Relaxed point defects in Ca4Ba3BrClH12 (P-6)

Each is one defect in a periodic cell, named by the atoms that it adds and removes. Nearby atoms may have rearranged, and its site needn't be the most stable one. Unless it was free, the lattice is the bulk crystal's, which may come from another functional.

Na in place of one Ca atom (Ba9Br3Ca11Cl3H36Na, charge +1), loosely relaxed in r2SCAN:
63
Lattice="5.008 -8.6741 0 -5.008 -8.6741 0 0 0 -11.6932" pbc="T T T"
Br 0.101 -11.647 -11.678
Ba 0.953 -3.347 -11.68
H -2.281 -9.133 -11.546
Cl -0.013 -5.872 -9.869
H 1.453 -13.811 -9.774
H -2.344 -11.962 -9.754
Ca 2.589 -11.063 -9.78
H 0.942 -9.282 -9.834
H -3.615 -8.11 -9.814
Ca -0.855 -13.941 -9.744
Ca -1.277 -9.952 -9.595
H -3.982 -7.449 -9.619
H -0.098 -1.853 -9.59
H 3.485 -7.592 -9.534
H -2.991 -9.808 -7.919
H -1.004 -8.393 -7.872
H 0.097 -15.134 -7.822
Br 0.141 -11.689 -7.818
H 2.965 -9.843 -7.785
Ba 1.524 -7.762 -7.799
Ba -2.428 -6.084 -7.757
H 2.774 -5.409 -7.787
H -1.651 -3.641 -7.833
Ba 0.993 -3.53 -7.817
Ca 4.915 -8.742 -7.68
Ca -0.797 -13.931 -5.857
H 1.574 -13.464 -5.851
H -2.345 -11.927 -5.89
Ca -1.569 -9.692 -5.882
H 0.886 -9.34 -5.878
H -3.405 -7.952 -5.884
H 3.596 -7.729 -5.862
Cl 0.046 -5.797 -5.859
H -0.109 -1.752 -5.887
Ca 2.479 -11.139 -5.847
H 0.073 -15.033 -3.958
H -2.967 -9.878 -3.998
Ca -4.968 -8.672 -4.008
H -0.999 -8.363 -3.991
Br 0.051 -11.568 -3.909
H 3.036 -9.826 -3.906
Ba 1.534 -7.788 -3.916
Ba -2.421 -6.108 -3.928
H 2.766 -5.395 -3.93
H -1.655 -3.622 -3.898
Ba 0.985 -3.507 -3.926
Ca -1.537 -9.695 -2.173
H -3.275 -7.954 -2.155
H 3.538 -7.589 -2.158
H -0.031 -1.823 -2.09
Ca -0.821 -13.887 -2.007
H 1.542 -13.482 -1.985
Ca 2.5 -11.131 -1.965
H -2.383 -11.847 -1.942
H 0.811 -9.217 -1.855
Cl 0.05 -5.836 -1.867
Na -4.971 -8.664 -0.659
H 3.14 -9.878 -0.07
Ba -2.547 -6.152 -0.098
H -0.106 -15.139 -0.045
Ba 1.885 -7.682 -0.004
H 2.746 -5.245 -0.03
H -1.665 -3.68 -0.006

Na in place of one Ca atom (Ba9Br3Ca11Cl3H36Na, charge +3), loosely relaxed in r2SCAN:
63
Lattice="5.008 -8.6741 0 -5.008 -8.6741 0 0 0 -11.6932" pbc="T T T"
Ba 1.228 -3.499 -11.666
Br -0.102 -11.49 -11.619
H 3.029 -10.25 -11.561
H -3.082 -9.651 -11.562
H -0.928 -8.392 -11.636
Ba 1.607 -7.876 -11.612
Ba -2.618 -6.525 -11.603
H 3.096 -5.527 -11.514
H -0.503 -15.636 -10.947
H -0.018 -15.983 -10.419
H 1.512 -13.385 -9.797
Cl -0.025 -5.717 -9.783
H -2.441 -11.798 -9.594
Ca 2.108 -11.059 -9.594
Ca -1.612 -9.561 -9.594
H 0.774 -9.216 -9.622
Ca -0.836 -13.496 -9.497
H -3.307 -7.827 -9.372
H 3.422 -9.246 -8.791
H -0.012 -14.907 -7.836
H 2.707 -5.315 -7.777
H -1.771 -3.288 -7.781
H -3.037 -9.833 -7.71
H -1.048 -8.25 -7.655
Ba 1.496 -7.696 -7.705
Ba -2.442 -5.928 -7.722
Ba 0.919 -3.431 -7.693
Br -0.012 -11.429 -7.65
Ca -4.827 -8.488 -7.509
H 3.614 -7.646 -5.852
H -0.206 -1.616 -5.866
Ca -0.859 -13.822 -5.781
H 1.52 -13.387 -5.774
H -2.417 -11.896 -5.796
H 1.016 -9.277 -5.803
H -3.418 -7.835 -5.768
Cl 0.001 -5.726 -5.785
Ca -1.618 -9.616 -5.748
Ca 2.401 -11.152 -5.637
Ca 0.008 -17.251 -3.992
H 0.016 -14.969 -3.911
H -3.061 -9.81 -3.85
H 2.715 -5.346 -3.893
Br -0.001 -11.52 -3.84
H 3.055 -9.793 -3.813
H -1.006 -8.324 -3.847
Ba 1.534 -7.716 -3.832
Ba -2.457 -6.089 -3.815
H -1.749 -3.615 -3.836
Ba 0.907 -3.464 -3.846
Ca -0.86 -13.824 -2.11
H -2.34 -11.965 -1.964
Ca 2.368 -11.138 -2.043
Ca -1.553 -9.629 -1.954
H -3.401 -7.923 -2.044
H 0.938 -9.287 -1.884
H 3.594 -7.567 -1.916
H -0.258 -2.171 -1.867
Cl 0.002 -5.816 -1.759
H 1.48 -13.536 -1.739
Na -0.057 -0.341 -0.728
H -1.498 -4.045 -0.417
H -1.612 -3.344 -0.066

Na in place of one Ca atom (Ba9Br3Ca11Cl3H36Na, atomic moments summing to 0.2 μB), loosely relaxed in r2SCAN:
63
Lattice="5.008 -8.6741 0 -5.008 -8.6741 0 0 0 -11.6932" pbc="T T T"
Br 0.031 -11.585 -11.673
H -0.936 -8.324 -11.675
Ba 1.625 -7.722 -11.68
Ba 0.951 -3.403 -11.662
Ba -2.489 -6.133 -11.639
H -1.768 -3.38 -11.635
H 3.431 -9.9 -11.314
H 3.527 -9.377 -10.7
H 1.02 -9.349 -9.77
Ca -0.853 -13.948 -9.73
H 1.508 -13.503 -9.68
H -2.395 -11.965 -9.72
Ca -1.668 -9.665 -9.735
Cl 0.027 -5.794 -9.744
Ca 2.295 -11.306 -9.553
H -3.249 -7.859 -9.593
H 3.435 -7.618 -9.632
H 0.04 -15.047 -7.764
Br -0.032 -11.579 -7.762
H -3.024 -9.858 -7.762
H 3.041 -9.873 -7.801
Ca -4.982 -8.664 -7.752
H -1.004 -8.385 -7.76
Ba 1.53 -7.81 -7.778
Ba 0.964 -3.508 -7.758
Ba -2.451 -6.146 -7.741
H 2.741 -5.429 -7.739
H -1.714 -3.678 -7.719
Ca -0.826 -13.935 -5.828
H 1.497 -13.49 -5.822
H -2.373 -11.945 -5.805
Ca 2.454 -11.164 -5.843
Ca -1.597 -9.706 -5.826
H 0.894 -9.348 -5.82
H -3.435 -7.954 -5.837
H 3.583 -7.73 -5.831
Cl 0.035 -5.828 -5.816
H -0.125 -1.752 -5.807
Ca 4.989 -8.703 -3.962
H -1.689 -3.675 -3.953
H 0.033 -15.075 -3.889
Br 0.005 -11.588 -3.877
H 2.988 -9.87 -3.937
H -3.021 -9.839 -3.882
H -0.99 -8.387 -3.879
Ba 1.535 -7.791 -3.871
Ba -2.462 -6.163 -3.914
H 2.741 -5.418 -3.883
Ba 0.984 -3.505 -3.881
Ca 2.407 -11.27 -2.118
H 1.565 -13.491 -1.957
H -3.227 -7.882 -2.035
H 3.522 -7.665 -2.03
H -0.264 -1.828 -2.009
Ca -0.84 -13.904 -1.932
H -2.391 -11.915 -1.94
Ca -1.559 -9.679 -1.919
H 1.047 -9.366 -1.886
Cl -0.012 -5.772 -1.899
Na -4.756 -8.542 -0.491
H -0.002 -14.99 -0.014
H -2.931 -9.821 -0.024
H 2.707 -5.358 -0.012

Na in place of one Ca atom (Ba9Br3Ca11Cl3H36Na, charge +2, atomic moments summing to 0.3 μB), loosely relaxed in r2SCAN:
63
Lattice="5.008 -8.6741 0 -5.008 -8.6741 0 0 0 -11.6932" pbc="T T T"
H 2.889 -10.158 -11.661
H -2.989 -9.665 -11.662
Br -0.062 -11.511 -11.627
H -0.917 -8.38 -11.644
Ba 1.6 -7.873 -11.606
Ba -2.604 -6.531 -11.611
Ba 1.219 -3.502 -11.616
H 3.116 -5.536 -11.505
H -0.46 -15.67 -10.942
H 0.024 -16.019 -10.415
H 1.544 -13.404 -9.797
Cl -0.046 -5.768 -9.776
H -2.355 -11.836 -9.576
Ca 2.281 -11.023 -9.609
Ca -1.633 -9.589 -9.604
H 0.775 -9.231 -9.624
Ca -0.798 -13.499 -9.494
H -3.275 -7.825 -9.387
H 3.313 -9.064 -8.814
H -0.004 -14.933 -7.839
H 2.719 -5.328 -7.775
Br 0.049 -11.428 -7.661
H -3 -9.851 -7.68
Ba 1.457 -7.694 -7.699
Ba -2.446 -5.938 -7.716
Ba 0.886 -3.438 -7.736
H -1.787 -3.295 -7.685
Ca -4.837 -8.56 -7.6
H -1.063 -8.258 -7.644
H -0.224 -1.62 -5.854
Ca -0.869 -13.833 -5.794
H 1.495 -13.403 -5.756
H -2.395 -11.889 -5.796
Ca -1.625 -9.628 -5.762
H 0.992 -9.277 -5.782
H -3.444 -7.841 -5.787
H 3.59 -7.649 -5.848
Cl -0.016 -5.724 -5.765
Ca 2.395 -11.153 -5.63
Ca -0.009 -17.251 -3.989
H -0.003 -14.964 -3.905
H -3.069 -9.799 -3.867
H -1.016 -8.319 -3.854
H 2.705 -5.341 -3.889
Ba 0.909 -3.454 -3.851
Br 0.001 -11.525 -3.841
H 3.034 -9.787 -3.816
Ba 1.532 -7.713 -3.833
Ba -2.472 -6.09 -3.814
H -1.755 -3.618 -3.83
Ca -0.874 -13.805 -2.095
H -3.419 -7.919 -2.054
H -2.345 -11.929 -1.977
Ca 2.359 -11.124 -2.027
Ca -1.56 -9.64 -1.943
H 0.908 -9.267 -1.899
H 3.59 -7.566 -1.917
H -0.275 -2.153 -1.893
Cl -0.003 -5.811 -1.773
H 1.474 -13.55 -1.746
Na -0.075 -0.415 -0.618
H -1.486 -3.997 -0.374
H -1.57 -3.295 -0.011
